Relaxed structures: amorphous Ge44As18Se38

A learned potential made each cell by melting and quenching, and DFT then relaxed it at 0 K.

A cell of the glass, with its volume free (18 As, 44 Ge and 38 Se atoms), relaxed in r2SCAN+rVV10:
100
Lattice="13.851 0 0 0 13.851 0 0 0 13.851" pbc="T T T"
Se 0.061 2.66 0.14
As 11.521 12.46 0.284
Se 5.073 13.111 0.324
Se 2.576 7.737 0.543
Ge 13.669 11.135 0.509
Se 1.622 12.678 0.647
Se 10.049 2.136 0.716
Ge 8.059 4.314 0.704
Ge 0.578 6.541 0.858
Ge 6.836 11.635 0.869
Ge 7.183 7.958 0.997
Se 5.85 5.904 1.175
Ge 0.845 4.238 1.778
Se 9.27 7.463 2.045
As 5.728 9.686 1.999
Se 3.123 3.693 2.064
Ge 10.249 11.65 2.202
Se 12.895 7.635 2.367
Se 8.205 12.93 2.353
Ge 2.257 8.748 2.693
Ge 0.017 9.816 2.651
Se 13.183 0.463 2.945
Ge 9.38 9.531 3.206
Ge 11.819 2.642 3.28
Se 8.208 3.152 3.994
Se 13.751 4.029 3.962
Ge 11.804 12.479 3.967
Se 4.892 0.978 4.08
Ge 7.058 9.694 4.077
Se 3.489 7.891 4.305
Ge 2.729 4.461 4.464
Se 10.643 5.505 4.614
Se 1.808 12.159 4.582
Ge 0.928 0.52 4.845
Ge 13.47 10.798 4.987
Ge 2.93 1.987 5.124
Se 10.846 9.491 5.129
Ge 6.302 2.495 5.212
Se 6.866 7.547 5.213
Se 10.115 13.501 5.306
Se 6.222 11.437 5.464
Ge 11.448 1.617 5.591
Se 5.094 4.605 5.658
Ge 8.753 4.675 5.937
Ge 11.133 7.294 6.023
As 13.253 0.462 6.806
Ge 3.193 11.856 6.818
Se 1.181 6.087 7.033
Se 1.988 9.629 7.041
Se 10.115 2.665 7.332
Ge 7.597 8.256 7.355
As 3.113 1.454 7.586
As 6.763 2.093 7.619
Ge 6.823 10.611 7.643
Ge 12.924 6.915 7.735
Ge 4.638 3.368 7.794
As 5.258 0.178 7.874
Se 9.715 7.317 7.904
As 0.257 2.405 8.059
Ge 3.931 8.386 8.151
Se 8.541 11.932 8.522
Ge 11.909 3.183 8.842
Se 12.732 9.032 9.042
As 1.875 12.666 8.999
Se 4.958 10.5 9.125
Se 6.674 7.064 9.244
Ge 1.849 5.783 9.298
Ge 1.209 10.159 9.366
As 4.186 5.166 9.461
As 11.941 5.515 9.532
Ge 0.58 0.703 9.837
As 7.616 3.77 10.182
Se 2.473 7.9 10.233
Se 11.235 12.159 10.287
Ge 5.442 0.211 10.35
Ge 7.831 13.12 10.573
As 0.121 4.704 10.709
As 8.877 1.671 10.832
As 8.588 7.334 10.791
Ge 11.282 2.076 10.974
Ge 3.253 13.079 11.104
As 12.576 0.003 11.389
Ge 5.753 2.597 11.366
Se 2.142 1.398 11.492
Ge 12.875 8.554 11.525
As 3.899 4.217 11.722
As 7.851 5.321 12.051
Se 5.103 8.281 12.152
Se 0.473 10.331 12.155
As 7.85 11.144 12.433
Ge 10.371 11.215 12.364
Ge 13.408 6.316 12.483
Ge 7.416 8.709 12.51
Ge 5.494 5.949 12.593
Se 10.809 8.879 12.625
Ge 8.383 0.837 13.231
Ge 11.707 3.173 13.175
Ge 3.403 11.474 13.22
Se 11.284 5.514 13.317
Se 6.472 2.482 13.76

A cell of the glass, with its volume free (18 As, 44 Ge and 38 Se atoms), relaxed in r2SCAN+rVV10:
100
Lattice="13.8774 0 0 0 13.8774 0 0 0 13.8774" pbc="T T T"
Se 7.727 9.602 0.018
Se 11.22 8.769 0.382
Se 2.33 3.535 0.522
Ge 13.269 5.326 0.839
Ge 13.419 9.881 0.829
Se 6.029 2.503 0.986
Ge 9.479 11.134 1.061
Se 7.754 13.186 1.088
Ge 5.64 5.922 1.239
Se 4.541 7.984 1.648
Se 11.856 0.022 1.661
Ge 0.016 1.421 1.804
Ge 4.301 3.953 1.824
As 1.415 6.222 1.985
Ge 9.504 4.346 2.083
Ge 6.487 9.335 2.195
Se 4.833 11.156 2.351
Ge 13.086 12.012 2.499
As 7.732 6.102 2.625
Ge 0.017 8.145 2.663
Ge 11.742 5.177 2.807
Se 9.168 2.188 3.041
Ge 6.428 12.757 2.987
Se 1.344 13.129 3.381
As 13.211 3.223 3.722
Se 11.817 7.378 3.672
Se 5.299 0.762 3.752
Ge 1.299 4.709 4.013
As 3.435 3.445 4.07
Se 11.563 11.199 4.246
As 1.314 9.467 4.272
As 7.096 4.614 4.475
Ge 6.802 8.204 4.522
Se 7.679 12.144 5.051
Ge 4.799 5.139 5.189
Ge 9.541 2.345 5.405
Se 10.941 0.442 5.644
As 4.261 7.526 5.608
Ge 13.3 10.347 5.564
Ge 0.905 13.816 5.602
Se 8.952 7.89 5.679
Ge 12.962 1.676 5.75
Se 3.99 11.195 5.833
Ge 6.247 0.162 5.898
As 10.454 4.617 5.866
Ge 6.168 10.245 5.95
Ge 1.836 7.83 6.004
As 0.439 5.841 6.058
As 8.274 5.712 6.461
Se 2.755 0.959 6.681
Se 7.602 1.904 6.769
Se 11.976 9 7.024
Se 0.391 11.979 6.998
Ge 4.373 13.086 7.341
Se 4.909 4.388 7.457
Ge 4.607 6.712 7.922
Se 13.065 2.456 8.021
Ge 11.569 4.354 8.118
As 1.387 4.985 8.218
As 1.872 8.875 8.252
Ge 6.888 9.866 8.361
Ge 13.427 8.256 8.75
Ge 9.383 10.098 8.833
Se 6.536 7.564 8.985
Se 9.56 0.242 9.312
As 13.218 5.824 9.328
As 2.632 6.833 9.362
Se 4.954 1.76 9.465
Se 7.996 3.796 9.531
As 3.179 12.05 9.486
Ge 5.357 10.936 10.047
Se 13.146 11.917 10.056
Ge 10.264 3.691 10.179
Ge 9.012 12.057 10.376
Ge 3.739 0.194 10.728
Se 9.299 8.47 10.729
Ge 7.145 1.842 10.804
Ge 13.028 9.634 10.8
Ge 10.862 1.313 11.002
Se 1.7 1.639 11.137
Se 6.755 12.588 11.186
Ge 2.522 10.897 11.695
Se 4.543 9.584 11.908
Ge 12.338 13.246 11.918
Ge 10.936 9.578 12.032
Se 10.254 5.21 12.068
As 0.923 9.23 12.462
As 10.297 11.899 12.525
Ge 5.958 3.378 12.586
Se 13.462 6.385 12.605
Ge 3.528 2.447 12.674
Se 5.982 5.785 12.771
Ge 1.935 6.984 12.786
Se 9.387 1.535 12.956
Ge 0.465 0.486 13.131
As 4.231 0.066 13.178
Ge 6.021 11.581 13.604
Se 2.263 12.564 13.592
Ge 10.388 3.546 13.724
Se 12.83 3.052 13.813

A cell of the glass, with its volume free (18 As, 44 Ge and 38 Se atoms), relaxed in r2SCAN+rVV10:
100
Lattice="13.7574 0 0 0 13.7574 0 0 0 13.7574" pbc="T T T"
Se 0.173 0.918 0.277
Ge 6.493 3.206 0.264
Ge 12.282 3.638 0.327
Se 0.84 4.49 0.529
Ge 8.345 7.941 0.576
Se 4.113 3.036 0.676
Se 10.39 9.143 0.873
Ge 3.909 0.684 1.036
Se 1.145 8.138 1
Ge 3.908 8.462 1.121
Se 3.196 10.979 1.156
Ge 7.367 11.621 1.3
Se 6.562 9.302 1.385
Se 13.059 11.346 1.554
Ge 9.925 11.445 1.699
Se 7.574 1.64 2.121
Ge 8.305 5.873 2.077
Se 5.884 5.656 2.222
Ge 0.664 6.208 2.285
Ge 0.281 13.547 2.449
Ge 11.411 2.951 2.577
Ge 1.231 10.1 2.632
Ge 8.99 3.449 2.826
As 12.077 6.421 3.012
Se 11.766 0.682 3.179
Se 6.011 12.188 3.225
As 2.899 1.126 3.348
As 2.372 5.119 3.737
As 0.799 3.213 3.928
As 9.312 11.075 4.087
Se 8.527 7.179 4.22
Ge 7.324 0.138 4.262
Ge 6.125 6.738 4.312
Se 4.478 2.668 4.427
As 12.318 4.368 4.389
Se 12.737 8.206 4.485
Se 4.674 8.608 4.598
Se 8.369 3.451 5.106
Ge 9.725 13.335 5.058
As 3.134 13.201 5.229
Ge 10.596 9.245 5.331
Ge 5.244 0.724 5.642
Ge 0.119 11.598 5.646
Ge 9.819 5.326 5.705
As 1.658 6.192 5.814
Se 5.557 5.467 6.209
Ge 3.846 7.154 6.331
Se 1.62 9.715 6.263
As 0.625 2.718 6.364
As 2.248 0.966 7.039
Se 12.064 10.497 7.018
Ge 3.681 10.782 7.032
As 2.344 4.293 7.233
Ge 8.981 12.993 7.507
As 12.553 6.017 7.744
Ge 9.981 8.05 7.718
Ge 0.7 12.922 7.73
Ge 5.579 0.578 8.112
Se 10.877 2.46 8.127
Se 8.876 5.729 8.097
Se 6.783 12.286 8.31
Se 6.882 2.56 8.447
As 3.916 8.37 8.485
Ge 10.929 11.881 8.715
Se 8.368 9.453 8.844
Ge 8.897 1.321 8.866
Ge 0.892 5.423 8.858
Ge 10.922 4.678 8.983
Se 2.475 11.807 9.092
As 11.923 7.794 9.311
As 5.805 7.025 9.464
Ge 0.058 9.534 9.473
Se 12.808 13.261 9.454
As 1.872 7.593 9.65
Ge 3.942 13.643 10.004
Ge 10.017 10.27 10.427
Se 4.578 5.252 10.466
Se 0.417 4.138 10.778
Se 2.506 1.39 11.129
Ge 6.375 8.778 11.236
Ge 8.688 1.491 11.397
Se 8.345 3.893 11.396
Ge 10.679 4.239 11.413
Ge 2.894 6.48 11.695
Se 4.787 11.954 11.665
Ge 10.972 8.26 11.765
Se 8.758 11.821 11.798
Se 13.195 9.423 12.003
As 11.988 2.214 12.069
Se 6.385 1.306 12.212
Se 7.821 7.02 12.236
Ge 0.374 6.11 12.355
Se 4.073 8.489 12.375
Ge 2.337 11.328 12.535
Ge 13.15 11.883 12.763
Ge 2.217 0.037 13.12
Ge 10.64 12.514 13.181
Se 11.149 5.667 13.318
As 10.116 1.195 13.36
Ge 5.78 13.144 13.639

A cell of the glass, with its volume free (18 As, 44 Ge and 38 Se atoms), relaxed in r2SCAN+rVV10:
100
Lattice="13.6117 0 0 0 13.6117 0 0 0 13.6117" pbc="T T T"
Ge 8.761 5.96 0.479
Se 0.362 3.954 0.759
Se 4.032 10.927 0.786
Se 5.855 0.701 0.989
Ge 11.691 4.289 1.347
As 6.9 9.551 1.316
Ge 8.12 1.706 1.433
Se 9.687 11.737 1.607
Ge 0.874 1.795 1.687
Ge 9.361 9.343 1.66
Ge 13.426 9.804 1.812
As 5.668 7.452 1.906
Se 1.482 8.038 1.891
Ge 12.642 0.089 2.038
Se 7.314 4.27 2.038
Se 11.98 6.583 2.053
Ge 3.694 8.932 2.122
Ge 3.257 12.887 2.132
Se 0.821 11.947 2.402
Ge 4.67 3.259 3.03
Se 10.937 2.879 3.098
Se 3.561 5.559 3.226
Se 2.272 2.157 3.637
Ge 6.69 12.297 3.752
Se 7.826 0.996 3.873
Ge 1.207 4.515 3.903
Ge 10.347 6.484 3.858
Ge 12.129 10.262 3.95
Se 9.889 8.933 4.058
Ge 11.314 12.775 4.067
Ge 8.372 4.824 4.202
Se 4.283 9.511 4.324
Ge 3.302 11.723 4.415
Se 13.206 0.551 5.015
Se 7.014 6.732 5.047
Ge 12.523 3.14 5.078
As 0.259 9.359 5.526
Se 5.006 13.042 5.51
Se 5.134 3.351 5.594
Ge 4.454 5.822 5.626
Se 11.911 6.234 5.598
Se 8.165 11.396 5.672
Ge 9.434 13.513 5.76
Ge 7.63 2.878 5.947
Ge 1.494 11.549 6.151
Se 1.692 5.255 6.287
Se 10.712 2.945 6.772
As 5.959 9.245 6.864
Ge 8.007 6.466 7.311
Ge 6.169 11.723 7.424
Ge 0.08 13.455 7.359
Ge 12.489 9.769 7.454
Se 11.489 12.03 7.462
Se 2.496 1.442 7.65
As 3.649 8.843 7.71
Ge 10.601 6.06 7.75
Se 10.41 8.704 7.947
Ge 2.081 3.76 8.043
Se 3.054 11.136 8.066
Ge 12.312 1.897 8.276
Se 7.623 4.276 8.327
As 8.078 0.844 8.487
As 5.613 1.146 8.534
As 7.111 8.243 8.816
As 3.806 4.982 9.322
Se 0.078 3.791 9.367
Se 0.3 9.417 9.368
Ge 0.329 6.724 9.531
Ge 5.675 3.414 9.572
As 8.285 12.298 9.696
Ge 4.786 8.156 9.809
Ge 10.848 12.313 9.977
Ge 2.429 0.912 10.078
Se 0.745 12.858 10.299
As 11.237 1.185 10.354
Ge 11.531 8.945 10.364
As 4.666 13.444 10.408
As 8.982 2.029 10.503
Se 11.848 6.554 10.794
Se 5.61 10.186 11.16
As 1.195 2.535 11.505
Ge 2.809 4.413 11.503
Se 9.241 9.609 11.735
As 8.352 0.012 11.813
Se 1.538 6.462 11.921
As 6.334 3.386 11.973
Ge 3.564 7.825 11.992
Ge 3.185 10.363 12.036
As 7.252 6.449 12.054
Ge 6.057 0.936 12.21
Ge 7.177 8.861 12.589
Ge 10.563 11.809 12.832
Ge 0.771 12.59 12.769
Se 10.18 4.161 13.156
Se 12.527 9.832 13.178
Se 12.204 0.277 13.338
Ge 5.167 6.448 13.306
As 4.377 4.112 13.353
Se 2.317 1.045 13.453
Ge 10.636 7.961 13.559

A cell of the glass, with its volume free (18 As, 44 Ge and 38 Se atoms), relaxed in r2SCAN+rVV10:
100
Lattice="13.7885 0 0 0 13.7885 0 0 0 13.7885" pbc="T T T"
Se 4.616 3.299 0.14
Se 4.822 11.396 0.347
Se 10.102 5.999 0.43
Se 1.031 2.056 0.537
Ge 12.443 5.475 0.995
Se 8.388 9.985 1.178
Ge 13.756 10.34 1.186
Ge 10.52 11.743 1.222
Ge 3.092 12.643 1.432
Se 7.287 0.077 1.579
Ge 10.775 2.067 1.643
Se 5.198 7.545 1.822
Se 1.93 5.312 1.864
Ge 6.653 11.595 1.879
As 13.106 7.75 1.98
Ge 9.677 4.35 2.059
Ge 3.451 3.34 2.243
Ge 9.552 0.008 2.415
Se 7.341 4.547 2.624
Se 1.619 11.387 2.759
Ge 3.466 0.895 2.888
Se 12.626 1.972 3.162
Ge 8.811 8.751 3.215
Ge 3.579 6.52 3.331
Ge 7.081 6.891 3.256
Ge 11.332 8.765 3.356
Se 11.528 11.16 3.365
Se 10.619 5.297 4.004
Se 6.008 10.888 4.048
As 4.699 4.452 4.114
Ge 0.067 7.104 4.245
Se 5.323 1.184 4.388
As 2.205 8.352 4.359
Se 1.711 0.905 4.47
Se 9.612 0.493 4.791
Ge 12.095 0.111 4.949
As 8.186 10.407 4.961
Ge 11.978 3.612 5.101
Se 0.26 4.909 5.184
Se 6.026 7.026 5.432
Se 12.319 8.432 5.518
Ge 3.461 1.747 5.856
As 3.162 4.215 6.029
Se 0.381 11.732 6.435
Se 4.027 11.711 6.439
Ge 7.458 8.611 6.531
Se 2.517 8.163 6.731
As 7.106 3.893 6.752
Se 13.323 1.591 7.012
As 9.471 7.32 7.091
As 6.934 13.531 7.128
Ge 10.735 4.023 7.428
Ge 2.195 10.5 7.37
Ge 4.881 4.304 7.767
Ge 0.071 6.722 7.911
Ge 0.904 13.588 7.913
Ge 3.351 0.726 8.069
Ge 7.503 1.913 8.194
As 8.598 5.277 8.177
Se 6.294 9.583 8.356
As 10.787 13.594 8.385
As 4.956 12.674 8.469
Ge 9.9 2.066 8.74
Se 11.874 10.116 8.738
Ge 8.563 12.662 8.756
Se 4.978 6.379 8.943
Se 12.257 4.948 9.096
Ge 0.498 3.497 9.181
Ge 10.091 8.551 9.243
Se 1.755 5.594 9.267
As 3.777 2.798 9.416
Ge 8.339 10.293 9.408
Ge 13.737 8.752 9.493
As 1.983 10.218 9.784
Ge 7.025 5.864 10
Ge 5.996 2.146 10.112
Ge 0.769 12.354 10.132
Ge 11.422 13.671 10.756
As 10.08 2.791 11.133
Ge 7.915 13.202 11.069
As 12.496 2.108 11.17
Ge 10.234 6.948 11.24
Se 2.309 13.75 11.34
Se 5.751 0.277 11.532
Se 6.894 3.947 11.466
Se 7.722 7.481 11.554
As 12.634 11.728 11.561
Se 7.864 10.902 11.691
Ge 13.362 8.489 11.966
As 9.67 0.599 12.293
Ge 2.543 3.035 12.417
Se 3.733 6.844 12.359
Se 13.528 6.021 12.463
Se 11.107 8.864 12.694
Ge 2.047 5.411 13.094
Se 1.4 9.526 13.15
Ge 5.675 5.723 13.464
Ge 1.529 13.551 13.547
Ge 12.437 1.516 13.56
As 13.004 12.777 13.776

A cell of the glass, with its volume free (18 As, 44 Ge and 38 Se atoms), relaxed in r2SCAN+rVV10:
100
Lattice="13.7045 0 0 0 13.7045 0 0 0 13.7045" pbc="T T T"
Se 4.135 2.904 0.045
Se 5.48 8.21 0.027
Ge 7.299 9.696 0.101
Ge 10.261 1.546 0.159
Se 1.832 8.185 0.377
Ge 2.096 5.495 0.456
Ge 13.625 1.159 0.788
Ge 3.716 9.822 0.804
Se 8.901 12.702 0.921
As 9.659 9.276 1
Ge 12.453 7.312 1.447
Se 11.936 13.435 1.456
Se 10.077 6.993 1.798
Ge 7.108 11.407 1.802
Se 13.652 5.371 1.902
Se 5.41 13.073 1.854
As 7.197 2.927 1.981
Se 3.891 5.784 2.247
Ge 4.801 3.588 2.262
Se 0.379 11.176 2.56
Se 10.933 3.536 2.683
Ge 2.911 12.034 2.685
Se 0.61 2.291 2.844
Ge 13.579 8.893 3.119
Ge 6.825 0.839 3.205
Se 6.883 6.341 3.574
Ge 5.679 8.691 3.588
Ge 11.969 1.267 3.68
Ge 8.952 2.967 3.764
Se 7.659 10.269 3.788
Ge 2.236 0.682 3.86
Se 1.891 7.89 3.919
Se 9.059 0.457 4.096
Ge 3.949 2.412 4.329
As 10.917 10.978 4.274
Ge 13.002 12.423 4.49
Se 3.843 11.242 4.86
Ge 4.774 6.353 5.07
As 12.14 8.951 5.079
As 5.579 0.852 5.253
Ge 8.413 6.377 5.539
Ge 2.266 9.604 5.581
As 8.816 3.846 5.987
Ge 0.071 10.602 6.021
Ge 4.124 4.128 6.11
Ge 11.718 4.839 6.106
Se 1.642 0.237 6.185
Ge 5.699 8.799 6.274
Se 12.198 2.437 6.566
Ge 10.029 11.313 6.551
As 7.729 12.298 6.552
Ge 7.073 2.205 6.71
Se 0.413 5.984 6.934
Se 6.411 6.606 7.089
Ge 0.745 2.143 7.296
Se 3.493 8.422 7.29
As 10.104 8.895 7.313
Ge 2.034 4.284 7.415
Se 6.671 10.547 8.044
Se 11.331 12.728 7.977
As 5.495 3.445 8.094
As 8.089 0.47 8.232
Ge 13.067 11.135 8.31
As 4.288 1.301 8.379
Se 10.818 5.422 8.421
Se 3.093 11.842 8.765
Se 11.881 9.057 8.919
Ge 8.509 9.221 9.129
Ge 13.044 6.444 9.221
As 6.011 13.486 9.431
Ge 0.825 1.188 9.579
Ge 10.335 3.241 9.579
Ge 1.014 12.43 9.698
Ge 2.62 4.161 9.859
Ge 3.757 9.785 10.034
Se 7.252 7.386 10.066
Se 1.429 8.639 10.064
As 3.05 1.818 10.486
Ge 12.739 2.61 10.626
Se 0.425 4.644 10.814
As 9.698 10.5 10.88
Se 4.05 5.74 10.978
As 7.083 2.853 11.069
Se 10.055 0.373 11.574
Se 10.196 4.798 11.633
As 7.356 10.858 11.629
As 6.056 0.755 11.725
Ge 8.587 6.626 11.848
Ge 1.364 12.148 12.129
Ge 0.518 8.876 12.201
Ge 5.529 4.324 12.295
Se 3.544 11.131 12.319
Ge 10.078 8.576 12.39
Ge 8.035 13.107 12.381
Se 12.315 7.382 12.554
Se 13.162 10.893 12.824
Se 12.464 2.795 13.128
Ge 8.534 3.456 13.063
Se 1.895 0.332 13.524
As 7.212 5.579 13.642
